Relaxed point defects in ZnSiAl8In10P20 (P1)

Each is one defect in a periodic cell, named by the atoms that it adds and removes. Nearby atoms may have rearranged, and its site needn't be the most stable one. Unless it was free, the lattice is the bulk crystal's, which may come from another functional.

One interstitial Si atom (Al16In20P40Si3Zn2, charge +4), loosely relaxed in r2SCAN+rVV10:
81
Lattice="5.9944 4.4795 8.4184 -7.5837 10.1399 0.0023 -7.587 -5.6648 8.4157" pbc="T T T"
P -0.773 1.617 1.498
Al -2.326 6.172 2.137
P -3.864 4.395 2.246
In -5.306 8.665 2.923
P -6.799 6.607 3.17
P -2.932 7.968 3.519
Al -0.759 1.01 3.752
P -2.331 -0.753 3.918
In -4.575 12.333 4.209
P -6.223 10.442 4.493
In -3.822 3.492 4.61
P -5.283 1.424 4.856
P -1.431 2.807 5.128
Al -10.61 4.693 5.084
Al -0.03 4.686 5.108
Al -6.797 5.976 5.435
P -8.357 4.2 5.61
P 2.22 4.206 5.556
In -6.084 -3.005 5.933
In -3.111 7.172 5.922
P -4.699 5.242 6.168
In -9.776 8.328 6.178
In 0.661 8.47 6.384
Al -9.106 -0.479 6.749
P -0.785 6.333 6.674
P -11.331 6.372 6.688
Al -6.043 9.661 6.703
P -7.441 7.763 6.86
Al -5.439 0.707 7.067
Al -2.349 10.93 7.183
P -6.905 -1.069 7.335
P -3.851 9.116 7.339
In -1.278 2.057 7.484
In -12.11 2.039 7.611
P -3.215 0.262 7.939
In -8.531 3.303 7.946
In 2.328 3.261 7.94
P -0.191 10.278 7.906
P -9.796 1.165 8.288
P 0.892 1.168 8.258
Zn -7.565 -5.623 8.383
Zn -4.602 4.622 8.377
P -2.915 12.747 8.534
P -5.961 2.501 8.571
Si -11.387 5.695 8.865
Si -0.785 5.746 8.852
P -2.319 3.869 9.036
P -12.886 4.032 8.992
In 2.966 6.972 9.241
Si -3.881 1.992 9.268
In -7.596 6.964 9.258
P 1.253 5.034 9.506
P -9.312 5.085 9.575
In -6.914 -2.022 9.687
In -3.907 8.16 9.682
P -5.339 6.106 9.98
Al -3.022 -0.829 10.076
Al -0.069 9.426 10.082
P -4.467 -2.702 10.163
P -1.467 7.445 10.17
Al -6.826 10.638 10.519
P -8.402 8.892 10.679
In -3.102 11.9 10.884
In -6.372 1.753 11.054
P -7.797 -0.245 11.294
P -4.705 9.972 11.292
P -3.822 1.047 11.386
In -2.111 3.118 11.535
Al -9.212 4.241 11.824
Al 1.436 4.254 11.772
P 0.185 2.278 11.953
Al -5.397 5.5 12.227
P -6.978 3.743 12.418
In -1.594 6.71 12.624
P -3.253 4.819 12.963
In -8.402 7.951 13.051
P -9.871 5.907 13.322
P -6.014 7.292 13.623
Al -3.83 0.316 13.934
P -1.719 -0.396 14.557
P -4.53 2.118 15.237

One interstitial Si atom (Al16In20P40Si3Zn2, charge +2), loosely relaxed in r2SCAN+rVV10:
81
Lattice="5.9944 4.4795 8.4184 -7.5837 10.1399 0.0023 -7.587 -5.6648 8.4157" pbc="T T T"
In -3.009 2.496 0.825
P -0.752 1.626 1.512
Al -2.313 6.177 2.129
P -3.853 4.402 2.255
In -5.303 8.662 2.939
P -6.802 6.606 3.165
P -2.921 7.974 3.517
Al -0.772 1.01 3.762
P -2.33 -0.764 3.922
In -4.587 12.336 4.21
P -6.229 10.439 4.506
In -3.819 3.506 4.626
P -5.277 1.431 4.856
P -1.426 2.815 5.139
Al -10.612 4.678 5.086
Al -0.027 4.697 5.101
Al -6.808 5.976 5.435
P -8.362 4.19 5.608
P 2.205 4.177 5.589
In -6.089 -3.002 5.935
In -3.095 7.175 5.924
P -4.705 5.269 6.169
In -9.852 8.379 6.251
In 0.697 8.472 6.365
Al -9.109 -0.482 6.749
P -11.341 6.333 6.674
P -0.758 6.36 6.664
Al -6.072 9.653 6.722
P -7.476 7.758 6.837
Al -5.405 0.732 7.081
Al -2.362 10.928 7.177
P -6.892 -1.045 7.337
P -3.865 9.118 7.34
In -1.355 2.045 7.51
In -12.133 2.034 7.603
P -3.17 0.137 7.853
In -8.476 3.243 7.949
P -0.204 10.268 7.893
In 2.297 3.244 7.963
P -9.839 1.155 8.277
P 0.849 1.165 8.27
Zn -7.565 -5.627 8.391
Zn -4.601 4.615 8.38
P -5.992 2.571 8.532
P -2.93 12.744 8.532
Si -0.782 5.722 8.845
Si -11.386 5.686 8.855
P -2.314 3.94 9.036
P -12.888 4.021 9.008
Si -3.868 1.971 9.248
In -7.6 6.969 9.244
P -9.308 5.069 9.548
P 1.284 5.055 9.512
In -6.902 -2.007 9.691
In -3.891 8.169 9.694
P -5.341 6.129 9.966
Al -3.023 -0.795 10.077
Al -0.062 9.427 10.078
P -4.455 -2.698 10.161
P -1.446 7.456 10.161
Al -6.84 10.647 10.535
P -8.406 8.89 10.681
In -3.106 11.914 10.894
In -6.285 1.773 11.028
P -7.767 -0.208 11.287
P -4.708 9.98 11.298
P -3.806 0.991 11.528
In -2.172 3.083 11.507
Al -9.2 4.249 11.803
Al 1.445 4.257 11.768
P 0.16 2.298 11.955
Al -5.388 5.499 12.211
P -6.97 3.743 12.4
In -1.589 6.712 12.61
P -3.243 4.821 12.963
In -8.405 7.962 13.057
P -9.873 5.905 13.314
P -6.019 7.278 13.613
Al -3.834 0.284 13.884
P -1.719 -0.402 14.583
P -4.502 2.094 15.237

One interstitial Si atom (Al16In20P40Si3Zn2, charge +3, atomic moments summing to 0.5 μB), loosely relaxed in r2SCAN+rVV10:
81
Lattice="5.9944 4.4795 8.4184 -7.5837 10.1399 0.0023 -7.587 -5.6648 8.4157" pbc="T T T"
In -3.018 2.491 0.822
P -0.761 1.621 1.504
Al -2.321 6.174 2.135
P -3.858 4.397 2.249
In -5.306 8.663 2.93
P -6.801 6.605 3.167
P -2.927 7.972 3.519
Al -0.766 1.011 3.757
P -2.331 -0.757 3.924
In -4.581 12.332 4.21
P -6.227 10.44 4.5
In -3.821 3.502 4.619
P -5.278 1.428 4.857
P -1.429 2.812 5.135
Al -10.61 4.688 5.089
Al -0.029 4.693 5.104
Al -6.803 5.98 5.436
P -8.356 4.196 5.61
P 2.214 4.192 5.568
In -6.086 -3.004 5.931
In -3.101 7.174 5.924
P -4.703 5.258 6.17
In -9.823 8.369 6.228
In 0.677 8.467 6.375
Al -9.108 -0.483 6.749
P -0.77 6.345 6.67
P -11.336 6.356 6.683
Al -6.059 9.659 6.714
P -7.463 7.765 6.848
Al -5.427 0.715 7.072
Al -2.355 10.929 7.181
P -6.9 -1.061 7.337
P -3.859 9.118 7.34
In -1.321 2.059 7.502
In -12.119 2.038 7.608
P -3.195 0.195 7.896
In -8.503 3.272 7.948
In 2.312 3.254 7.949
P -0.196 10.274 7.898
P -9.815 1.159 8.284
P 0.867 1.169 8.264
Zn -7.567 -5.624 8.383
Zn -4.594 4.623 8.38
P -5.968 2.533 8.55
P -2.924 12.746 8.534
Si -11.384 5.686 8.859
Si -0.787 5.725 8.85
P -2.324 3.908 9.038
P -12.889 4.027 9
In -7.597 6.968 9.25
Si -3.878 1.962 9.262
P 1.271 5.045 9.507
P -9.306 5.076 9.563
In -6.905 -2.017 9.69
In -3.898 8.166 9.689
P -5.34 6.119 9.972
Al -3.021 -0.821 10.077
Al -0.065 9.425 10.079
P -4.459 -2.706 10.163
P -1.456 7.449 10.166
Al -6.833 10.644 10.527
P -8.403 8.89 10.681
In -3.104 11.909 10.892
In -6.334 1.763 11.039
P -7.783 -0.228 11.289
P -4.706 9.977 11.298
P -3.812 1.02 11.449
In -2.14 3.106 11.518
Al -9.205 4.244 11.814
Al 1.443 4.257 11.768
P 0.173 2.291 11.953
Al -5.39 5.502 12.218
P -6.971 3.744 12.409
In -1.589 6.711 12.616
P -3.247 4.821 12.964
In -8.403 7.956 13.055
P -9.871 5.905 13.319
P -6.016 7.286 13.618
Al -3.833 0.303 13.896
P -1.722 -0.397 14.566
P -4.516 2.103 15.233

One interstitial Si atom (Al16In20P40Si3Zn2, charge +1, atomic moments summing to 0.4 μB), loosely relaxed in r2SCAN+rVV10:
81
Lattice="5.9944 4.4795 8.4184 -7.5837 10.1399 0.0023 -7.587 -5.6648 8.4157" pbc="T T T"
In -2.989 2.497 0.833
P -0.734 1.628 1.522
Al -2.308 6.177 2.123
P -3.846 4.402 2.258
In -5.304 8.662 2.935
P -6.796 6.602 3.164
P -2.918 7.975 3.511
Al -0.785 1.001 3.773
P -2.332 -0.783 3.922
In -4.594 12.342 4.197
P -6.231 10.436 4.506
In -3.812 3.485 4.628
P -5.269 1.41 4.864
Al -10.605 4.68 5.076
Al -0.03 4.69 5.096
P -1.423 2.802 5.168
Al -6.797 5.959 5.434
P -8.357 4.175 5.59
P 2.196 4.159 5.609
In -3.09 7.166 5.919
P -4.693 5.251 6.175
In -2.282 -1.703 6.305
P -0.729 6.391 6.628
Al -9.093 -0.487 6.747
P -11.329 6.328 6.656
Al -6.083 9.643 6.723
P -7.472 7.741 6.815
Al -5.38 0.742 7.118
Al -2.361 10.924 7.17
P -6.875 -1.05 7.326
P -3.867 9.115 7.33
In -12.129 2.034 7.591
In -1.419 2.064 7.57
P -3.18 0.161 7.888
In -8.479 3.254 7.947
P -0.201 10.272 7.888
In 2.281 3.221 7.978
P -9.837 1.153 8.269
P 0.818 1.158 8.264
Zn -7.571 -5.634 8.394
Zn -4.572 4.593 8.399
P -6.037 2.566 8.507
P -2.933 12.733 8.53
Si -11.397 5.682 8.833
Si -0.731 5.745 8.803
P -12.89 4.011 9.001
P -2.257 4.035 9.044
In -7.594 6.975 9.225
Si -3.963 2.102 9.428
P -9.32 5.078 9.537
P 1.314 5.065 9.513
In -6.883 -2.006 9.679
In -3.876 8.165 9.686
P -5.335 6.132 9.953
P -4.444 -2.707 10.146
Al -3.038 -0.785 10.07
P -1.422 7.459 10.145
Al -0.054 9.429 10.075
Al -6.851 10.642 10.528
P -8.414 8.881 10.672
In -3.105 11.91 10.899
In -6.287 1.781 11.037
P -7.764 -0.211 11.28
P -4.713 9.976 11.286
In -2.231 3.069 11.479
P -3.826 0.901 11.583
Al 1.445 4.243 11.764
Al -9.205 4.257 11.791
P 0.127 2.297 11.936
Al -5.38 5.504 12.194
P -6.973 3.762 12.387
In -1.572 6.691 12.596
P -3.246 4.816 12.962
In -8.41 7.964 13.047
P -9.879 5.906 13.308
P -6.018 7.28 13.601
Al -3.844 0.264 13.908
In -0.085 1.471 14.339
P -1.717 -0.407 14.587
In -6.876 2.829 14.76
P -4.496 2.095 15.244

One interstitial In atom (Al16In21P40Si2Zn2, charge +3), loosely relaxed in r2SCAN+rVV10:
81
Lattice="5.9944 4.4795 8.4184 -7.5837 10.1399 0.0023 -7.587 -5.6648 8.4157" pbc="T T T"
In -3 2.507 0.838
P -0.756 1.612 1.51
Al -2.327 6.178 2.133
P -3.864 4.405 2.252
In -5.3 8.673 2.934
P -6.798 6.62 3.163
Al -4.543 -0.224 3.356
P -2.925 7.973 3.52
Al -0.762 1.003 3.759
P -2.323 -0.769 3.917
In -4.58 12.331 4.221
P -6.225 10.44 4.509
In -3.822 3.49 4.611
P -5.282 1.419 4.857
P -1.431 2.806 5.133
Al -10.624 4.69 5.069
Al -0.023 4.686 5.114
Al -6.805 5.977 5.425
P -8.377 4.208 5.586
P 2.22 4.195 5.581
In -6.081 -3.024 5.94
In -3.098 7.171 5.923
P -4.701 5.254 6.149
In -9.804 8.365 6.22
In 0.69 8.479 6.356
P -11.325 6.355 6.681
P -0.755 6.362 6.663
Al -6.055 9.65 6.715
Al -9.112 -0.479 6.755
P -7.455 7.753 6.847
Al -5.45 0.693 7.073
Al -2.352 10.928 7.176
P -6.914 -1.086 7.331
P -3.854 9.114 7.336
In -1.305 2.038 7.485
In -12.127 2.031 7.603
P -3.202 0.1 7.861
In -8.55 3.31 7.926
P -0.197 10.269 7.89
In 2.311 3.251 7.954
P -9.821 1.169 8.281
P 0.873 1.162 8.265
Zn -7.559 -5.635 8.394
Zn -4.634 4.646 8.357
P -6.123 2.515 8.502
P -2.924 12.74 8.529
Si -0.721 5.794 8.848
Si -11.398 5.689 8.862
P -12.885 4.017 9
P -2.196 4.034 9.009
In -3.826 2.1 9.3
In -7.604 6.971 9.251
P 1.3 5.058 9.516
P -9.323 5.088 9.562
In -6.913 -2.022 9.693
In -3.897 8.164 9.682
P -5.344 6.123 9.973
Al -3.041 -0.844 10.084
Al -0.065 9.442 10.078
P -4.477 -2.72 10.173
P -1.447 7.472 10.171
Al -6.841 10.634 10.522
P -8.412 8.889 10.681
In -3.106 11.903 10.88
In -6.361 1.731 11.019
P -7.807 -0.25 11.3
P -4.714 9.976 11.281
P -3.836 0.928 11.556
In -2.102 3.123 11.552
Al -9.201 4.243 11.81
P 0.191 2.279 11.96
Al -5.398 5.496 12.213
P -6.967 3.732 12.39
In -1.589 6.714 12.621
P -3.253 4.824 12.965
In -8.407 7.955 13.053
P -9.868 5.901 13.316
P -6.019 7.282 13.614
Al -3.816 0.307 13.94
P -1.711 -0.414 14.587
P -4.515 2.11 15.254

One interstitial In atom (Al16In21P40Si2Zn2, charge +1), relaxed in r2SCAN+rVV10:
81
Lattice="5.9944 4.4795 8.4184 -7.5837 10.1399 0.0023 -7.587 -5.6648 8.4157" pbc="T T T"
In -3.013 2.491 0.841
P -0.75 1.634 1.533
Al -2.294 6.165 2.108
P -3.855 4.402 2.269
In -5.289 8.665 2.947
P -6.811 6.603 3.133
P -2.917 7.959 3.503
Al -0.775 1.004 3.781
P -2.331 -0.791 3.941
In -4.597 12.341 4.202
P -6.23 10.427 4.516
In -3.796 3.465 4.628
In -9.136 6.78 4.765
P -5.253 1.397 4.894
Al -0.04 4.693 5.066
P -1.414 2.786 5.188
Al -6.673 5.869 5.484
P -8.344 4.086 5.609
P 2.197 4.2 5.556
In -6.074 -2.955 5.912
In -3.051 7.167 5.91
P -4.603 5.225 6.229
In -2.345 -1.424 6.62
Al -9.099 -0.493 6.74
P -0.733 6.345 6.674
P -11.328 6.366 6.709
Al -6.072 9.664 6.741
P -7.454 7.751 6.882
Al -2.338 10.898 7.084
Al -5.421 0.825 7.183
P -6.875 -1.017 7.34
P -3.855 9.113 7.321
In -12.122 2.015 7.627
In -1.484 2.129 7.624
In 2.19 3.262 7.897
P -0.208 10.252 7.881
P -3.266 0.341 8.05
In -8.355 3.197 7.991
P -2.944 12.845 8.236
P -9.829 1.157 8.262
P 0.78 1.18 8.253
Zn -7.521 -5.55 8.379
Zn -4.565 4.48 8.454
P -5.986 2.613 8.557
Si -11.411 5.695 8.883
Si -0.788 5.703 8.862
P -12.893 4.007 9.017
P -2.292 4.047 9.049
In -7.603 6.947 9.298
P -9.32 5.048 9.51
P 1.292 5.051 9.525
In -3.889 8.093 9.646
In -6.904 -1.981 9.696
P -5.342 6.084 9.965
Al -3.08 -0.709 10.15
Al -0.062 9.397 10.062
P -4.454 -2.679 10.172
P -1.44 7.439 10.176
Al -6.881 10.647 10.515
In -3.154 11.951 10.478
P -8.445 8.888 10.675
In -6.128 1.757 10.916
P -4.74 9.919 11.22
P -7.747 -0.164 11.275
In -2.289 2.98 11.373
P -3.821 0.958 11.622
Al -9.168 4.223 11.75
Al 1.428 4.234 11.781
P 0.104 2.303 11.918
Al -5.391 5.445 12.209
P -6.952 3.676 12.362
In -1.575 6.604 12.613
P -3.247 4.742 12.929
In -8.442 7.979 13.051
P -9.869 5.884 13.242
Al -4.664 9.046 13.518
P -6.077 7.214 13.617
Al -3.819 0.313 13.879
P -1.694 -0.364 14.584
In -6.876 2.79 14.748
P -4.499 2.09 15.269

One interstitial In atom (Al16In21P40Si2Zn2, charge +2, atomic moments summing to 0.6 μB), loosely relaxed in r2SCAN+rVV10:
81
Lattice="5.9944 4.4795 8.4184 -7.5837 10.1399 0.0023 -7.587 -5.6648 8.4157" pbc="T T T"
In -2.978 2.514 0.843
P -0.737 1.619 1.523
Al -6.05 4.975 1.661
Al -2.319 6.179 2.128
P -3.856 4.409 2.26
In -5.294 8.671 2.945
P -6.796 6.623 3.166
Al -4.543 -0.223 3.352
P -2.915 7.975 3.518
Al -0.769 1.005 3.771
P -2.324 -0.774 3.916
In -4.586 12.336 4.217
P -6.227 10.439 4.514
In -3.82 3.491 4.62
P -5.28 1.42 4.858
P -1.43 2.809 5.144
Al -0.027 4.692 5.111
Al -6.806 5.969 5.429
P -8.379 4.197 5.578
P 2.2 4.165 5.611
In -3.086 7.17 5.922
P -4.699 5.261 6.155
In -9.835 8.356 6.234
P -0.73 6.392 6.646
Al -9.113 -0.484 6.749
P -11.342 6.327 6.669
Al -6.073 9.646 6.723
P -7.467 7.745 6.837
Al -5.434 0.715 7.086
Al -2.362 10.922 7.172
P -6.907 -1.069 7.333
P -3.866 9.112 7.332
In -1.353 2.05 7.513
In -12.146 2.032 7.597
P -3.181 0.063 7.824
In -8.553 3.272 7.918
P -0.206 10.266 7.884
In 2.291 3.234 7.977
P -9.857 1.152 8.272
P 0.841 1.157 8.271
Zn -7.558 -5.64 8.408
Zn -4.624 4.634 8.364
P -6.15 2.553 8.484
P -2.931 12.735 8.527
Si -0.693 5.82 8.834
Si -11.396 5.687 8.856
P -12.884 4.014 9.014
P -2.176 4.094 9.017
In -7.605 6.967 9.245
In -3.823 2.099 9.3
P -9.324 5.076 9.545
P 1.328 5.079 9.52
In -6.902 -2.01 9.693
In -3.882 8.168 9.684
P -5.338 6.134 9.963
Al -3.042 -0.814 10.083
P -4.467 -2.712 10.167
P -1.427 7.496 10.167
Al -6.848 10.632 10.528
P -8.416 8.883 10.682
In -3.106 11.905 10.884
In -6.319 1.739 11.005
P -7.792 -0.232 11.296
P -4.716 9.977 11.283
In -2.138 3.089 11.525
P -3.832 0.903 11.63
Al -9.194 4.247 11.798
P 0.178 2.285 11.956
Al -5.389 5.497 12.201
P -6.958 3.739 12.373
In -1.585 6.707 12.607
P -3.247 4.816 12.957
In -8.413 7.957 13.055
P -9.872 5.897 13.311
Al -4.63 9.156 13.484
P -6.025 7.274 13.605
Al -3.831 0.265 13.954
In -0.098 1.464 14.355
P -1.709 -0.421 14.606
In -6.875 2.828 14.752
P -4.504 2.098 15.255

P in place of one Zn atom (Al16In20P41Si2Zn, charge +3), relaxed in r2SCAN+rVV10:
80
Lattice="5.9944 4.4795 8.4184 -7.5837 10.1399 0.0023 -7.587 -5.6648 8.4157" pbc="T T T"
P -0.712 1.574 1.429
P -3.817 4.383 2.26
In -9.071 7.434 2.571
In -5.326 8.61 3.004
P -6.786 6.557 3.162
P -2.925 7.975 3.486
Al -0.775 0.933 3.794
P -2.367 -0.782 3.943
In -4.588 12.341 4.198
P -6.218 10.429 4.511
In -3.826 3.505 4.653
P -5.281 1.434 4.898
P -1.423 2.775 5.119
Al -10.577 4.706 5.07
Al -0.048 4.676 5.074
Al -6.802 5.951 5.461
P -8.359 4.177 5.608
P 2.199 4.162 5.601
In -3.109 7.2 5.926
In -6.053 -2.905 5.952
P -4.694 5.282 6.2
In -2.268 -1.648 6.353
P -0.771 6.342 6.648
P -11.333 6.376 6.643
P -7.481 7.76 6.842
Al -6.081 9.663 6.755
Al -2.28 10.939 7.132
Al -5.339 0.819 7.179
P -6.893 -0.974 7.321
P -3.851 9.188 7.359
In -1.498 2.047 7.568
P -3.174 0.142 7.892
P -0.173 10.241 7.877
In -8.312 3.227 7.965
In 2.195 3.279 7.966
P -9.823 1.201 8.261
P 0.804 1.187 8.273
P -7.57 -5.623 8.408
Zn -4.578 4.518 8.41
P -2.883 12.849 8.541
P -5.942 2.603 8.557
Si -0.829 5.69 8.836
Si -11.424 5.769 8.815
P -12.994 4.017 8.986
P -2.31 4.005 8.985
In 2.901 6.961 9.193
In -7.631 6.968 9.256
P -9.381 5.039 9.502
P 1.251 5.049 9.55
In -6.85 -1.925 9.65
In -3.903 8.145 9.686
P -5.362 6.116 9.934
Al -3.04 -0.695 10.082
Al -0.043 9.373 10.063
P -4.45 -2.665 10.165
P -1.455 7.437 10.154
Al -9.871 0.505 10.513
Al -6.852 10.666 10.547
P -8.426 8.904 10.712
In -6.099 1.754 10.916
P -7.735 -0.183 11.273
In -2.315 3.013 11.343
P -4.706 9.995 11.265
P -3.774 0.925 11.63
Al -9.18 4.238 11.759
Al 1.388 4.243 11.818
P 0.056 2.3 11.946
Al -5.389 5.478 12.177
P -6.953 3.697 12.335
In -1.595 6.681 12.616
P -3.25 4.782 12.906
In -8.362 7.916 13.044
P -9.866 5.905 13.288
P -5.986 7.295 13.586
Al -3.883 0.296 13.903
P -1.69 -0.43 14.727
In -6.914 2.775 14.702
Al -3.128 4.03 15.133
P -4.512 2.112 15.236
In -6.114 6.461 15.951

P in place of one Zn atom (Al16In20P41Si2Zn, charge +1), loosely relaxed in r2SCAN+rVV10:
80
Lattice="5.9944 4.4795 8.4184 -7.5837 10.1399 0.0023 -7.587 -5.6648 8.4157" pbc="T T T"
P -0.799 1.502 1.389
P -3.836 4.411 2.239
In -5.223 8.715 2.871
P -6.773 6.667 3.122
P -2.864 7.97 3.49
Al -0.783 0.943 3.744
P -2.367 -0.782 3.94
P -6.219 10.437 4.482
In -3.841 3.507 4.621
P -5.281 1.422 4.901
Al -0.074 4.698 5.042
P -1.441 2.782 5.105
Al -10.579 4.707 5.075
Al -6.797 5.985 5.41
P -8.343 4.192 5.588
P 2.148 4.172 5.583
In -3.109 7.2 5.91
In -6.058 -3.05 6.041
P -4.701 5.282 6.18
In -2.259 -1.67 6.334
In 0.656 8.521 6.339
Al -9.109 -0.473 6.736
P -11.26 6.359 6.684
P -0.768 6.372 6.653
Al -6.106 9.673 6.718
P -7.464 7.758 6.835
Al -5.361 0.768 7.18
Al -2.37 10.961 7.154
P -6.89 -1.042 7.331
P -3.883 9.163 7.344
In -1.603 2.028 7.539
In -12.07 2.15 7.64
P -3.21 0.098 7.888
In 1.951 3.225 7.92
P -0.196 10.371 7.884
In -8.274 3.242 7.962
P -9.792 1.209 8.245
P 0.649 1.113 8.264
Zn -4.574 4.52 8.403
P -1.778 14.434 8.415
P -5.917 2.581 8.544
P -3.263 12.77 8.472
Si -0.844 5.711 8.842
Si -11.156 5.722 8.886
P -2.311 4.006 9
P -12.731 4.201 9.003
In 2.894 6.948 9.213
In -7.483 7.042 9.282
P -9.106 5.109 9.544
In -6.823 -2.09 9.633
P 1.205 5.042 9.554
In -3.86 8.187 9.699
P -5.256 6.134 9.964
Al -0.049 9.456 10.049
Al -3.032 -0.702 10.098
P -4.364 -2.685 10.161
P -1.425 7.482 10.155
Al -9.841 0.503 10.493
Al 0.71 0.531 10.561
P -8.417 8.905 10.747
In -6.109 1.725 10.905
In -3.111 11.937 10.912
P -7.716 -0.247 11.217
P -4.715 10.007 11.273
In -2.3 3.001 11.368
P -3.785 0.93 11.626
Al -9.114 4.24 11.772
Al 1.379 4.218 11.829
P 0.06 2.268 12.014
Al -5.365 5.494 12.208
P -6.905 3.684 12.355
In -12.173 6.688 12.603
In -1.585 6.691 12.61
P -3.224 4.783 12.928
In -8.394 7.93 13.099
P -9.87 5.886 13.293
P -5.995 7.298 13.611
Al -3.908 0.299 13.904
P -1.813 -0.48 14.756
P -4.543 2.118 15.253

P in place of one Zn atom (Al16In20P41Si2Zn, charge +2, atomic moments summing to 0.5 μB), loosely relaxed in r2SCAN+rVV10:
80
Lattice="5.9944 4.4795 8.4184 -7.5837 10.1399 0.0023 -7.587 -5.6648 8.4157" pbc="T T T"
P -0.775 1.559 1.408
P -3.832 4.405 2.252
In -9.089 7.452 2.536
In -5.266 8.652 2.957
P -6.782 6.612 3.146
P -2.884 7.971 3.498
Al -0.783 0.94 3.766
P -2.368 -0.781 3.948
In -4.591 12.344 4.191
P -6.223 10.432 4.497
In -3.835 3.509 4.638
P -5.28 1.429 4.899
P -1.434 2.779 5.111
Al -10.58 4.705 5.072
Al -0.061 4.685 5.062
Al -6.801 5.966 5.437
P -8.354 4.184 5.597
P 2.173 4.166 5.592
In -3.107 7.201 5.926
In -6.058 -2.974 5.985
P -4.697 5.284 6.192
In -2.266 -1.668 6.349
In 0.662 8.481 6.311
P -11.305 6.358 6.667
P -0.767 6.356 6.652
Al -6.095 9.666 6.736
P -7.472 7.757 6.839
Al -2.323 10.957 7.143
Al -5.347 0.793 7.179
P -6.888 -1.009 7.324
P -3.866 9.181 7.353
In -12.074 2.046 7.58
In -1.545 2.034 7.553
P -3.19 0.117 7.89
In 2.086 3.251 7.946
P -0.185 10.304 7.88
In -8.291 3.235 7.962
P -9.794 1.197 8.255
P 0.733 1.153 8.268
P 5.895 4.448 8.4
Zn -4.573 4.52 8.406
P -5.927 2.593 8.546
P -3.064 12.819 8.51
Si -0.836 5.698 8.838
Si -11.297 5.726 8.854
P -2.31 4.004 8.991
P -12.804 4.059 9.018
In 2.882 6.966 9.201
In -7.558 7.002 9.272
P -9.24 5.074 9.523
In -6.842 -1.997 9.644
P 1.228 5.046 9.551
In -3.883 8.168 9.694
P -5.308 6.125 9.948
Al -3.04 -0.708 10.087
Al -0.051 9.417 10.057
P -4.415 -2.686 10.159
P -1.44 7.458 10.153
Al -9.856 0.505 10.506
Al -6.864 10.667 10.554
P -8.424 8.904 10.73
In -6.107 1.743 10.906
P -7.726 -0.211 11.25
P -4.71 10.004 11.269
In -2.31 3.005 11.354
P -3.785 0.926 11.617
Al -9.146 4.241 11.767
Al 1.385 4.234 11.823
P 0.059 2.287 11.974
Al -5.376 5.486 12.191
P -6.928 3.692 12.344
In -1.589 6.686 12.612
P -3.236 4.783 12.916
In -8.381 7.926 13.074
P -9.87 5.898 13.291
P -5.993 7.295 13.597
Al -3.907 0.304 13.891
P -1.767 -0.439 14.726
Al -3.116 4.015 15.141
P -4.53 2.117 15.239

P in place of one In atom (Al16In19P41Si2Zn2, charge +2), relaxed in r2SCAN+rVV10:
80
Lattice="5.9944 4.4795 8.4184 -7.5837 10.1399 0.0023 -7.587 -5.6648 8.4157" pbc="T T T"
In -3.017 2.49 0.848
P -0.734 1.684 1.53
P -3.784 4.432 2.273
In -5.327 8.654 2.927
P -6.802 6.583 3.16
Al -4.603 -0.218 3.411
P -2.948 7.94 3.549
Al -0.786 1.026 3.776
P -2.356 -0.761 3.923
In -4.538 12.288 4.196
P -6.232 10.431 4.505
In -3.82 3.509 4.646
P -5.286 1.446 4.963
P -1.401 2.869 5.125
Al 0.043 4.734 5.102
Al -6.825 5.946 5.447
P -8.368 4.149 5.644
P 2.243 4.134 5.606
In -3.147 7.119 5.978
In -2.296 -1.696 6.292
P -4.756 5.195 6.254
In 0.718 8.407 6.328
P -11.348 6.332 6.648
P -0.769 6.348 6.671
Al -6.1 9.658 6.736
P -7.5 7.754 6.824
Al -5.341 0.75 7.238
Al -2.346 10.913 7.171
P -6.877 -1.021 7.322
P -3.878 9.122 7.344
In -12.121 2.043 7.593
In -1.482 2.087 7.556
P -3.154 0.15 7.834
P -0.17 10.242 7.84
In -8.361 3.223 8.017
In 2.273 3.218 7.999
P -9.821 1.176 8.25
P 0.776 1.182 8.257
Zn -4.595 4.52 8.506
P -2.926 12.741 8.529
P -5.977 2.51 8.825
Si -11.399 5.684 8.831
Si -0.79 5.704 8.867
P -12.91 4.024 8.991
P -2.306 4.034 8.99
In -7.658 7.031 9.252
P -9.313 5.067 9.527
P 1.28 5.057 9.553
In -6.849 -1.972 9.661
In -3.887 8.185 9.708
P -5.382 6.168 9.949
Al -3.123 -0.699 10.008
Al -0.015 9.427 10.058
P -4.432 -2.698 10.16
P -1.425 7.465 10.169
Al 0.703 0.534 10.529
Al -9.843 0.572 10.516
P -8.504 8.957 10.698
P -6.123 1.76 10.916
In -3.117 11.912 10.903
P -7.545 0.033 11.245
In -2.327 3.049 11.331
P -4.741 9.985 11.306
P -4.057 1.04 11.501
Al -9.179 4.161 11.735
P 0.039 2.322 11.927
P -6.85 3.476 12.199
Al -5.35 5.456 12.152
In -1.579 6.692 12.62
P -3.232 4.784 12.928
In -8.419 7.968 13.043
P -9.789 5.833 13.286
Al -4.626 9.118 13.506
P -6.043 7.218 13.58
Al -3.889 0.305 13.849
In -0.108 1.488 14.325
P -1.758 -0.381 14.543
Al -3.106 3.996 15.151
P -4.492 2.088 15.258
Zn -1.603 -1.109 16.795
